Relaxed structures: Fm-3m Ca(100) on I-42m Ag2ZnSnS4(001)

2 cells of Ca(100) on 1 of Ag2ZnSnS4(001), with [010] along [100]; the film is strained by −1.9% and −1.9% in the plane and +2.2% along its normal. The learned potential PET-MAD placed the film on the substrate, for up to three pairs of terminations. DFT then relaxed up to 6 Å on each side of the interface, with the rest of the substrate held and the rest of the film rigid, and the same atoms of each slab alone.

The interface (Ag8Ca10S16Sn4Zn4), relaxed in r2SCAN+rVV10:
42
Lattice="5.4507 0 0 0 5.4507 0 0 0 50.4" pbc="T T F"
Ag 2.716 0.005 7.657
S 1.13 1.625 8.069
S 4.308 3.839 8.064
Sn 5.448 0.004 9.514
Zn 2.724 2.728 9.455
S 4.025 1.396 10.904
S 1.421 4.066 10.903
Ag 2.725 0 12.545
Ag 0 2.725 12.545
S 1.328 1.328 14.184
S 4.122 4.122 14.184
Zn 0 0 15.583
Sn 2.725 2.725 15.583
S 4.122 1.328 16.982
S 1.328 4.122 16.982
Ag 2.725 0 18.621
Ag 0 2.725 18.621
S 1.397 1.397 20.26
S 4.054 4.054 20.26
Sn 0 0 21.659
Zn 2.725 2.725 21.659
S 4.054 1.397 23.057
S 1.397 4.054 23.057
Ag 2.725 0 24.697
Ag 0 2.725 24.697
S 1.922 1.888 26.599
S 4.767 4.555 26.581
Zn 4.351 1.505 26.87
Sn 1.861 4.45 27.036
Ca 4.362 4.294 29.323
Ca 1.701 1.55 29.381
S 4.433 1.574 29.468
S 1.622 4.19 30.666
Ag 5.283 0.284 32.058
Ca 5.449 2.969 32.896
Ca 2.578 0.018 33.008
Ca 5.316 0.143 35.723
Ca 2.591 2.868 35.723
Ca 2.592 0.141 38.555
Ca 5.317 2.867 38.555
Ca 5.319 0.142 41.327
Ca 2.594 2.868 41.327

The strained slab of Fm-3m Ca(100) alone (Ca10), relaxed in r2SCAN+rVV10:
10
Lattice="5.4507 0 0 0 5.4507 0 0 0 25.6" pbc="T T F"
Ca 5.384 0.003 7.21
Ca 2.659 2.728 7.211
Ca 2.655 0.004 9.963
Ca 5.379 2.728 9.962
Ca 5.379 0.003 12.786
Ca 2.653 2.729 12.786
Ca 2.654 0.002 15.618
Ca 5.38 2.727 15.618
Ca 5.382 0.003 18.39
Ca 2.657 2.728 18.39
